Relaxed crystal structures

Zr5Ge3 (P63/mcm), no spin, relaxed in r2SCAN:
{"group": "P6_3/mcm", "cell": {"a": 8.085, "c": 5.614}, "sites": [["Zr", "4d", "1/3", "2/3", 0], ["Zr", "6g", 0.2542, 0, 0.25], ["Ge", "6g", 0.6126, 0, 0.25]]}
